Relaxed structures from a DFT study of W on Mo's site in free-standing monolayer 2H-MoS2

They can include metastable forms and reference structures, such as a clean host or a free molecule. Learned potentials proposed many of the starting structures, and made any amorphous part.

A slab (Mo35S72W, charge +2, net moment 2 μB), relaxed in r2SCAN+rVV10:
108
Lattice="19.0338 0 0 -9.5169 16.4837 0 0 0 19" pbc="T T F"
S -0.002 1.828 7.945
S 3.178 1.836 7.944
S 6.347 1.829 7.945
S 9.514 1.832 7.944
S 12.69 1.834 7.944
S 15.86 1.831 7.943
S -1.585 4.58 7.945
S 1.587 4.575 7.946
S 4.756 4.579 7.946
S 7.932 4.581 7.945
S 11.105 4.576 7.944
S 14.272 4.58 7.944
S -3.171 7.323 7.944
S -0.003 7.325 7.945
S 3.174 7.327 7.945
S 6.346 7.323 7.945
S 9.514 7.326 7.944
S 12.691 7.328 7.944
S -4.761 10.073 7.944
S -1.584 10.075 7.944
S 1.588 10.07 7.944
S 4.756 10.073 7.944
S 7.932 10.074 7.944
S 11.104 10.069 7.944
S -6.344 12.822 7.944
S -3.172 12.818 7.944
S -0.003 12.82 7.944
S 3.175 12.823 7.944
S 6.347 12.818 7.943
S 9.515 12.817 7.942
S -7.934 15.567 7.944
S -4.763 15.569 7.944
S -1.585 15.57 7.944
S 1.587 15.565 7.943
S 4.757 15.569 7.943
S 7.935 15.572 7.944
W 0.002 0 9.5
Mo 3.172 0.006 9.5
Mo 9.52 0 9.499
Mo 12.687 0.002 9.499
Mo 15.858 0 9.499
Mo 1.59 2.743 9.501
Mo 4.763 2.748 9.501
Mo 7.929 2.749 9.5
Mo 11.102 2.744 9.499
Mo 14.277 2.749 9.499
Mo 17.441 2.75 9.5
Mo 0.003 5.494 9.501
Mo 3.17 5.496 9.501
Mo 6.344 5.492 9.501
Mo 9.52 5.495 9.5
Mo 12.687 5.497 9.5
Mo 15.86 5.491 9.5
Mo -4.756 8.242 9.5
Mo -1.588 8.244 9.5
Mo 1.585 8.238 9.5
Mo 4.761 8.242 9.5
Mo 7.929 8.243 9.5
Mo 11.102 8.238 9.5
Mo -3.173 10.986 9.499
Mo 0.003 10.989 9.499
Mo 3.171 10.991 9.499
Mo 6.344 10.986 9.499
Mo 9.52 10.988 9.499
Mo 12.686 10.991 9.5
Mo -4.757 13.737 9.5
Mo -1.588 13.738 9.499
Mo 1.586 13.733 9.498
Mo 4.763 13.738 9.499
Mo 7.931 13.734 9.499
Mo 11.1 13.729 9.499
Mo -3.174 16.481 9.5
S -0.004 1.827 11.055
S 3.178 1.835 11.058
S 6.348 1.829 11.056
S 9.515 1.831 11.055
S 12.69 1.833 11.054
S 15.859 1.83 11.056
S -1.586 4.58 11.056
S 1.587 4.574 11.056
S 4.757 4.579 11.057
S 7.933 4.581 11.056
S 11.105 4.576 11.055
S 14.272 4.58 11.056
S -3.171 7.323 11.056
S -0.003 7.326 11.056
S 3.174 7.328 11.056
S 6.346 7.324 11.056
S 9.514 7.326 11.056
S 12.691 7.328 11.056
S -4.761 10.073 11.055
S -1.584 10.076 11.055
S 1.588 10.071 11.055
S 4.756 10.074 11.055
S 7.932 10.075 11.055
S 11.104 10.069 11.055
S -6.344 12.822 11.055
S -3.171 12.818 11.055
S -0.002 12.821 11.054
S 3.175 12.824 11.054
S 6.347 12.819 11.055
S 9.514 12.817 11.057
S -7.933 15.567 11.055
S -4.763 15.569 11.056
S -1.585 15.57 11.055
S 1.587 15.565 11.054
S 4.756 15.569 11.054
S 7.935 15.571 11.055

A slab (Mo35S72W, charge +1, net moment 1 μB), relaxed in r2SCAN+rVV10:
108
Lattice="19.0338 0 0 -9.5169 16.4837 0 0 0 19" pbc="T T F"
S 0 1.828 7.947
S 3.176 1.834 7.946
S 6.346 1.831 7.946
S 9.517 1.831 7.945
S 12.689 1.832 7.945
S 15.859 1.834 7.945
S -1.586 4.578 7.947
S 1.587 4.577 7.948
S 4.759 4.579 7.948
S 7.931 4.579 7.946
S 11.104 4.579 7.946
S 14.275 4.579 7.946
S -3.172 7.325 7.947
S 0 7.324 7.948
S 3.172 7.325 7.948
S 6.345 7.325 7.947
S 9.516 7.325 7.946
S 12.689 7.326 7.946
S -4.758 10.073 7.946
S -1.586 10.073 7.946
S 1.587 10.072 7.946
S 4.759 10.072 7.946
S 7.93 10.072 7.946
S 11.104 10.072 7.946
S -6.346 12.821 7.946
S -3.173 12.82 7.946
S 0 12.82 7.945
S 3.174 12.821 7.945
S 6.347 12.821 7.945
S 9.517 12.816 7.944
S -7.934 15.57 7.946
S -4.76 15.569 7.945
S -1.586 15.568 7.945
S 1.587 15.568 7.945
S 4.76 15.569 7.945
S 7.934 15.571 7.946
W 0 -0.001 9.5
Mo 3.174 0.004 9.5
Mo 6.344 -0.001 9.5
Mo 9.518 -0.001 9.499
Mo 12.69 0.001 9.498
Mo 15.86 0.003 9.5
Mo 1.59 2.746 9.502
Mo 4.762 2.748 9.501
Mo 7.932 2.748 9.5
Mo 11.102 2.746 9.499
Mo 14.275 2.748 9.5
Mo 17.444 2.747 9.501
Mo -3.173 5.494 9.501
Mo 0.001 5.492 9.502
Mo 3.172 5.494 9.502
Mo 6.344 5.494 9.501
Mo 9.518 5.494 9.5
Mo 12.689 5.496 9.5
Mo -4.758 8.241 9.5
Mo -1.586 8.242 9.501
Mo 1.585 8.241 9.501
Mo 4.759 8.241 9.501
Mo 7.931 8.242 9.5
Mo 11.102 8.24 9.5
Mo -6.345 10.99 9.499
Mo -3.173 10.988 9.499
Mo 0.001 10.988 9.499
Mo 3.173 10.99 9.499
Mo 6.344 10.989 9.499
Mo 9.518 10.987 9.499
Mo -4.759 13.737 9.499
Mo -1.586 13.737 9.499
Mo 1.586 13.736 9.498
Mo 4.762 13.737 9.498
Mo 7.934 13.734 9.499
Mo 11.1 13.732 9.499
S -0.001 1.827 11.054
S 3.177 1.833 11.056
S 6.347 1.831 11.054
S 9.518 1.831 11.053
S 12.689 1.831 11.053
S 15.858 1.833 11.055
S -1.587 4.577 11.055
S 1.586 4.576 11.056
S 4.759 4.579 11.056
S 7.932 4.579 11.054
S 11.104 4.578 11.054
S 14.274 4.579 11.054
S -3.172 7.326 11.055
S 0 7.325 11.055
S 3.173 7.326 11.055
S 6.345 7.326 11.055
S 9.517 7.325 11.054
S 12.689 7.326 11.054
S -4.759 10.073 11.053
S -1.586 10.074 11.054
S 1.587 10.073 11.054
S 4.759 10.074 11.054
S 7.93 10.073 11.054
S 11.104 10.072 11.053
S -6.346 12.821 11.053
S -3.172 12.821 11.053
S 0.001 12.821 11.052
S 3.174 12.822 11.052
S 6.347 12.821 11.053
S 9.517 12.816 11.055
S -7.933 15.569 11.054
S -4.76 15.568 11.054
S -1.586 15.568 11.053
S 1.587 15.567 11.052
S 4.76 15.569 11.053
S 7.935 15.57 11.054

A slab (Mo35S72W), relaxed in r2SCAN+rVV10:
108
Lattice="19.0338 0 0 -9.5169 16.4837 0 0 0 19" pbc="T T F"
S 0 1.827 7.944
S 3.176 1.833 7.942
S 6.346 1.831 7.943
S 9.518 1.831 7.944
S 12.689 1.831 7.945
S 15.858 1.832 7.944
S -1.586 4.577 7.944
S 1.586 4.577 7.944
S 4.759 4.579 7.943
S 7.931 4.578 7.944
S 11.103 4.578 7.944
S 14.275 4.579 7.944
S -3.172 7.325 7.944
S 0 7.325 7.944
S 3.172 7.325 7.944
S 6.345 7.326 7.944
S 9.517 7.326 7.944
S 12.689 7.326 7.944
S -4.758 10.073 7.944
S -1.586 10.073 7.944
S 1.587 10.073 7.944
S 4.759 10.073 7.944
S 7.93 10.073 7.944
S 11.104 10.072 7.944
S -6.346 12.821 7.944
S -3.173 12.821 7.944
S 0.001 12.821 7.944
S 3.174 12.821 7.945
S 6.347 12.821 7.945
S 9.517 12.817 7.943
S -7.935 15.569 7.944
S -4.76 15.568 7.943
S -1.586 15.568 7.944
S 1.587 15.568 7.945
S 4.761 15.569 7.945
S 7.933 15.57 7.945
W 0 0 9.5
Mo 3.174 0.004 9.499
Mo 6.344 -0.001 9.499
Mo 9.517 0 9.5
Mo 12.69 -0.001 9.501
Mo 15.86 0.004 9.501
Mo 1.591 2.746 9.5
Mo 4.761 2.748 9.499
Mo 7.932 2.747 9.499
Mo 11.103 2.747 9.5
Mo 14.274 2.748 9.501
Mo 17.444 2.746 9.5
Mo -3.172 5.494 9.5
Mo 0 5.492 9.5
Mo 3.172 5.493 9.5
Mo 6.345 5.494 9.499
Mo 9.517 5.494 9.5
Mo 12.689 5.495 9.5
Mo -4.758 8.241 9.499
Mo -1.586 8.241 9.5
Mo 1.586 8.241 9.5
Mo 4.759 8.242 9.5
Mo 7.931 8.241 9.5
Mo 11.103 8.241 9.499
Mo -6.345 10.989 9.5
Mo -3.173 10.989 9.499
Mo 0 10.989 9.5
Mo 3.173 10.989 9.5
Mo 6.345 10.989 9.5
Mo 9.517 10.987 9.5
Mo -4.76 13.737 9.499
Mo -1.586 13.736 9.5
Mo 1.587 13.736 9.5
Mo 4.761 13.738 9.501
Mo 7.935 13.732 9.501
Mo 11.1 13.732 9.5
S 0 1.827 11.056
S 3.176 1.833 11.056
S 6.346 1.831 11.055
S 9.517 1.831 11.056
S 12.688 1.831 11.056
S 15.859 1.834 11.058
S -1.586 4.577 11.056
S 1.586 4.577 11.056
S 4.759 4.579 11.056
S 7.931 4.578 11.055
S 11.103 4.579 11.056
S 14.275 4.58 11.056
S -3.172 7.326 11.055
S 0 7.325 11.055
S 3.172 7.325 11.055
S 6.345 7.326 11.055
S 9.517 7.325 11.055
S 12.689 7.326 11.055
S -4.758 10.073 11.055
S -1.586 10.073 11.055
S 1.587 10.073 11.055
S 4.759 10.073 11.056
S 7.93 10.072 11.056
S 11.104 10.072 11.055
S -6.346 12.821 11.055
S -3.173 12.821 11.055
S 0 12.82 11.055
S 3.174 12.821 11.056
S 6.347 12.821 11.057
S 9.518 12.816 11.058
S -7.934 15.57 11.055
S -4.76 15.569 11.056
S -1.587 15.568 11.055
S 1.586 15.568 11.056
S 4.76 15.569 11.057
S 7.935 15.569 11.057

A slab (Mo35S72W), relaxed in HSE06:
108
Lattice="18.902 0 0 -9.451 16.3696 0 0 0 19" pbc="T T F"
S 7.875 15.46 7.949
S 0 1.82 7.95
S 3.155 1.821 7.953
S 6.302 1.819 7.954
S 9.451 1.819 7.953
S 12.6 1.819 7.952
S 15.748 1.822 7.951
S -1.576 4.547 7.953
S 1.576 4.547 7.954
S 4.726 4.548 7.954
S 7.876 4.547 7.954
S 11.026 4.548 7.953
S 14.175 4.549 7.953
S -3.15 7.276 7.953
S 0 7.274 7.954
S 3.15 7.275 7.954
S 6.3 7.275 7.954
S 9.451 7.275 7.954
S 12.601 7.276 7.953
S -4.726 10.004 7.954
S -1.575 10.003 7.953
S 1.575 10.003 7.953
S 4.725 10.003 7.953
S 7.875 10.002 7.953
S 11.027 10.002 7.954
S -6.301 12.731 7.954
S -3.151 12.732 7.954
S 0 12.732 7.952
S 3.151 12.732 7.952
S 6.302 12.731 7.951
S 9.452 12.727 7.952
S -7.874 15.459 7.951
S -4.725 15.461 7.953
S -1.576 15.46 7.953
S 1.575 15.46 7.952
S 4.726 15.461 7.951
W 0 0 9.5
Mo 3.155 0.004 9.502
Mo 6.301 0 9.501
Mo 9.451 0 9.5
Mo 12.601 0 9.499
Mo 15.748 0.004 9.499
Mo 1.581 2.729 9.501
Mo 4.728 2.729 9.502
Mo 7.877 2.728 9.501
Mo 11.026 2.728 9.5
Mo 14.174 2.73 9.499
Mo 17.322 2.729 9.5
Mo -3.151 5.457 9.501
Mo 0 5.455 9.501
Mo 3.15 5.456 9.502
Mo 6.301 5.457 9.502
Mo 9.451 5.456 9.501
Mo 12.601 5.457 9.501
Mo -4.726 8.185 9.501
Mo -1.575 8.185 9.501
Mo 1.575 8.185 9.501
Mo 4.725 8.185 9.501
Mo 7.875 8.184 9.501
Mo 11.026 8.184 9.501
Mo -6.301 10.913 9.501
Mo -3.15 10.913 9.501
Mo 0 10.913 9.5
Mo 3.151 10.913 9.5
Mo 6.3 10.913 9.5
Mo 9.451 10.911 9.501
Mo -4.727 13.642 9.501
Mo -1.575 13.641 9.5
Mo 1.575 13.641 9.499
Mo 4.727 13.642 9.499
Mo 7.878 13.636 9.5
Mo 11.024 13.636 9.501
S 6.302 1.819 11.049
S 9.452 1.818 11.048
S 12.6 1.819 11.047
S 15.747 1.821 11.048
S -1.577 4.546 11.048
S 1.575 4.546 11.049
S 4.726 4.548 11.049
S 7.876 4.547 11.049
S 11.026 4.547 11.048
S 14.175 4.548 11.048
S -3.15 7.275 11.048
S 0 7.275 11.048
S 3.15 7.276 11.049
S 6.3 7.275 11.049
S 9.451 7.275 11.049
S 12.601 7.275 11.049
S -4.725 10.003 11.049
S -1.575 10.004 11.048
S 1.576 10.004 11.048
S 4.725 10.004 11.048
S 7.875 10.003 11.048
S 11.026 10.002 11.049
S -6.302 12.731 11.049
S -3.15 12.732 11.048
S 0.001 12.732 11.047
S 3.151 12.733 11.046
S 6.301 12.732 11.047
S 9.451 12.727 11.049
S -4.725 15.461 11.05
S -1.574 15.46 11.048
S 1.575 15.46 11.047
S 4.725 15.461 11.047
S 7.875 15.46 11.049
S -0.001 1.82 11.051
S 3.154 1.821 11.05
S -7.875 15.46 11.051

A slab (Mo35S72W, charge -1, net moment 1 μB), relaxed in r2SCAN+rVV10:
108
Lattice="19.0338 0 0 -9.5169 16.4837 0 0 0 19" pbc="T T F"
S 0.001 1.827 7.946
S 3.178 1.834 7.945
S 6.346 1.831 7.947
S 9.517 1.83 7.946
S 12.69 1.832 7.947
S 15.858 1.834 7.945
S -1.585 4.578 7.946
S 1.587 4.578 7.946
S 4.759 4.579 7.946
S 7.932 4.579 7.947
S 11.103 4.579 7.946
S 14.275 4.579 7.946
S -3.172 7.326 7.947
S 0 7.324 7.947
S 3.173 7.326 7.947
S 6.344 7.326 7.947
S 9.517 7.325 7.946
S 12.691 7.326 7.946
S -4.758 10.072 7.947
S -1.585 10.074 7.947
S 1.586 10.074 7.947
S 4.759 10.072 7.947
S 7.932 10.073 7.947
S 11.104 10.073 7.947
S -6.345 12.821 7.947
S -3.173 12.822 7.947
S 0.001 12.82 7.947
S 3.175 12.822 7.947
S 6.346 12.822 7.946
S 9.518 12.815 7.945
S -7.935 15.57 7.946
S -4.759 15.568 7.946
S -1.585 15.568 7.947
S 1.586 15.568 7.947
S 4.761 15.568 7.946
S 7.935 15.57 7.946
W 0 0.001 9.499
Mo 3.175 0.005 9.5
Mo 6.345 0 9.5
Mo 9.518 0 9.5
Mo 12.691 0 9.5
Mo 15.861 0.005 9.5
Mo 1.592 2.746 9.5
Mo 4.761 2.748 9.5
Mo 7.932 2.747 9.5
Mo 11.103 2.747 9.5
Mo 14.274 2.748 9.5
Mo 17.444 2.746 9.5
Mo -3.172 5.494 9.5
Mo 0.001 5.492 9.5
Mo 3.173 5.494 9.5
Mo 6.345 5.495 9.5
Mo 9.517 5.494 9.5
Mo 12.689 5.495 9.5
Mo -4.758 8.242 9.5
Mo -1.586 8.241 9.5
Mo 1.586 8.241 9.5
Mo 4.759 8.242 9.5
Mo 7.931 8.241 9.5
Mo 11.104 8.241 9.5
Mo -6.344 10.989 9.5
Mo -3.172 10.989 9.5
Mo 0.001 10.989 9.5
Mo 3.173 10.989 9.5
Mo 6.345 10.99 9.5
Mo 9.517 10.987 9.5
Mo -4.76 13.737 9.5
Mo -1.586 13.736 9.5
Mo 1.588 13.736 9.5
Mo 4.761 13.738 9.5
Mo 7.935 13.732 9.5
Mo 11.1 13.732 9.5
S 0.001 1.827 11.053
S 3.178 1.834 11.054
S 6.346 1.832 11.054
S 9.518 1.83 11.054
S 12.69 1.832 11.053
S 15.858 1.834 11.054
S -1.585 4.577 11.053
S 1.586 4.577 11.053
S 4.759 4.578 11.054
S 7.932 4.579 11.053
S 11.103 4.579 11.053
S 14.275 4.579 11.054
S -3.172 7.326 11.053
S 0 7.324 11.053
S 3.173 7.326 11.053
S 6.344 7.326 11.053
S 9.517 7.325 11.053
S 12.691 7.326 11.054
S -4.758 10.072 11.053
S -1.585 10.074 11.053
S 1.586 10.074 11.053
S 4.759 10.073 11.053
S 7.931 10.073 11.054
S 11.104 10.073 11.053
S -6.345 12.821 11.054
S -3.173 12.821 11.053
S 0.001 12.82 11.053
S 3.175 12.822 11.053
S 6.347 12.822 11.053
S 9.518 12.815 11.055
S -7.934 15.571 11.053
S -4.76 15.568 11.054
S -1.585 15.568 11.053
S 1.586 15.568 11.053
S 4.761 15.568 11.054
S 7.936 15.57 11.053

A slab (Mo35S72W, charge -2, net moment 2 μB), relaxed in r2SCAN+rVV10:
108
Lattice="19.0338 0 0 -9.5169 16.4837 0 0 0 19" pbc="T T F"
S 0 1.827 7.947
S 3.175 1.833 7.948
S 6.346 1.831 7.949
S 9.517 1.831 7.95
S 12.688 1.831 7.949
S 15.858 1.833 7.949
S -1.586 4.577 7.948
S 1.586 4.577 7.948
S 4.759 4.579 7.948
S 7.931 4.578 7.949
S 11.103 4.579 7.949
S 14.275 4.579 7.949
S -3.172 7.326 7.949
S 0 7.325 7.95
S 3.172 7.326 7.949
S 6.344 7.326 7.949
S 9.517 7.326 7.949
S 12.689 7.326 7.949
S -4.759 10.074 7.949
S -1.586 10.074 7.949
S 1.587 10.073 7.95
S 4.759 10.074 7.95
S 7.93 10.073 7.949
S 11.103 10.073 7.949
S -6.347 12.821 7.949
S 0 12.821 7.95
S 6.346 12.821 7.949
S 9.517 12.817 7.949
S -7.935 15.57 7.948
S -4.76 15.569 7.949
S -1.587 15.568 7.949
S 1.587 15.569 7.95
S 4.76 15.569 7.949
S 7.934 15.57 7.948
S -3.174 12.822 7.95
S 3.174 12.822 7.95
W 0 0 9.5
Mo 3.172 0.002 9.5
Mo 6.344 0 9.5
Mo 9.517 -0.001 9.501
Mo 12.69 0 9.501
Mo 15.861 0.002 9.501
Mo 1.588 2.747 9.5
Mo 4.761 2.749 9.5
Mo 7.931 2.747 9.5
Mo 11.103 2.747 9.501
Mo 14.273 2.749 9.5
Mo 17.446 2.747 9.5
Mo -3.172 5.493 9.5
Mo 0 5.491 9.5
Mo 3.172 5.493 9.5
Mo 6.345 5.494 9.5
Mo 9.517 5.494 9.5
Mo 12.689 5.494 9.5
Mo -4.758 8.242 9.5
Mo -1.587 8.241 9.5
Mo 1.587 8.241 9.5
Mo 4.758 8.242 9.5
Mo 7.931 8.242 9.5
Mo 11.103 8.242 9.5
Mo -6.346 10.989 9.5
Mo -3.173 10.989 9.5
Mo 0 10.989 9.5
Mo 3.173 10.989 9.501
Mo 6.346 10.99 9.501
Mo 9.517 10.986 9.5
Mo -4.762 13.738 9.5
Mo -1.587 13.738 9.501
Mo 1.587 13.738 9.501
Mo 4.762 13.739 9.501
Mo 7.933 13.735 9.5
Mo 11.101 13.735 9.5
S 0 1.827 11.052
S 3.175 1.833 11.051
S 6.345 1.832 11.051
S 9.517 1.831 11.051
S 12.688 1.832 11.052
S 15.859 1.833 11.052
S -1.586 4.577 11.051
S 1.586 4.577 11.051
S 4.759 4.579 11.052
S 7.931 4.579 11.051
S 11.103 4.579 11.051
S 14.275 4.58 11.052
S -3.172 7.326 11.051
S 0 7.324 11.051
S 3.172 7.325 11.051
S 6.344 7.326 11.051
S 9.517 7.326 11.051
S 12.689 7.326 11.051
S -4.759 10.074 11.051
S -1.586 10.073 11.051
S 1.586 10.073 11.051
S 4.759 10.074 11.051
S 7.93 10.072 11.052
S 11.104 10.072 11.052
S -6.347 12.821 11.052
S -3.174 12.821 11.051
S 0 12.821 11.051
S 3.174 12.822 11.051
S 6.347 12.822 11.052
S 9.517 12.817 11.052
S -7.935 15.57 11.052
S -4.761 15.57 11.052
S -1.587 15.568 11.052
S 1.587 15.569 11.052
S 4.761 15.57 11.053
S 7.935 15.57 11.053

A slab (Mo35S72W), relaxed in rev-vdW-DF2:
108
Lattice="19.0201 0 0 -9.5101 16.4719 0 0 0 19" pbc="T T F"
S 0 1.829 7.93
S 3.173 1.832 7.93
S 6.341 1.83 7.931
S 9.51 1.83 7.932
S 12.679 1.83 7.932
S 15.846 1.832 7.932
S -1.586 4.575 7.932
S 1.585 4.575 7.931
S 4.756 4.577 7.931
S 7.925 4.576 7.932
S 11.095 4.575 7.932
S 14.264 4.576 7.932
S -3.17 7.321 7.932
S 0 7.32 7.932
S 3.17 7.321 7.932
S 6.34 7.321 7.932
S 9.51 7.321 7.931
S 12.68 7.321 7.931
S -4.755 10.066 7.931
S -1.585 10.066 7.932
S 1.586 10.066 7.932
S 4.755 10.066 7.932
S 7.924 10.065 7.932
S 11.095 10.065 7.932
S -6.341 12.811 7.931
S -3.171 12.812 7.932
S 0 12.812 7.932
S 3.171 12.812 7.933
S 6.341 12.812 7.932
S 9.51 12.807 7.931
S -7.927 15.557 7.93
S -4.756 15.558 7.931
S -1.585 15.557 7.932
S 1.585 15.557 7.932
S 4.756 15.558 7.933
S 7.925 15.558 7.932
W -0.001 0.001 9.5
Mo 3.173 0.004 9.499
Mo 6.34 0 9.499
Mo 9.51 0 9.5
Mo 12.68 0 9.501
Mo 15.848 0.004 9.501
Mo 1.59 2.746 9.499
Mo 4.757 2.747 9.499
Mo 7.926 2.745 9.499
Mo 11.094 2.745 9.5
Mo 14.263 2.747 9.5
Mo 17.431 2.745 9.5
Mo -3.17 5.491 9.5
Mo 0 5.489 9.5
Mo 3.17 5.49 9.5
Mo 6.34 5.491 9.499
Mo 9.51 5.491 9.499
Mo 12.68 5.491 9.5
Mo -4.755 8.236 9.499
Mo -1.585 8.236 9.499
Mo 1.585 8.236 9.5
Mo 4.755 8.236 9.5
Mo 7.925 8.235 9.5
Mo 11.095 8.235 9.499
Mo -6.34 10.981 9.499
Mo -3.17 10.981 9.499
Mo 0 10.981 9.499
Mo 3.17 10.982 9.5
Mo 6.34 10.982 9.5
Mo 9.51 10.979 9.5
Mo -4.757 13.727 9.499
Mo -1.585 13.727 9.499
Mo 1.585 13.727 9.5
Mo 4.757 13.728 9.501
Mo 7.928 13.722 9.5
Mo 11.093 13.722 9.499
S 0 1.829 11.068
S 3.174 1.832 11.068
S 6.341 1.83 11.067
S 9.51 1.83 11.068
S 12.679 1.831 11.068
S 15.847 1.833 11.069
S -1.586 4.575 11.068
S 1.585 4.575 11.068
S 4.756 4.576 11.067
S 7.925 4.576 11.067
S 11.095 4.576 11.067
S 14.264 4.577 11.068
S -3.17 7.321 11.067
S 0 7.32 11.067
S 3.17 7.321 11.067
S 6.34 7.321 11.067
S 9.51 7.321 11.067
S 12.68 7.321 11.067
S -4.755 10.066 11.067
S -1.585 10.066 11.067
S 1.585 10.066 11.067
S 4.755 10.066 11.068
S 7.925 10.065 11.068
S 11.096 10.065 11.067
S -6.341 12.811 11.067
S -3.171 12.812 11.067
S 0 12.811 11.067
S 3.171 12.812 11.068
S 6.342 12.811 11.068
S 9.511 12.807 11.069
S -7.926 15.557 11.068
S -4.756 15.558 11.068
S -1.586 15.557 11.067
S 1.585 15.557 11.068
S 4.755 15.558 11.069
S 7.927 15.557 11.07
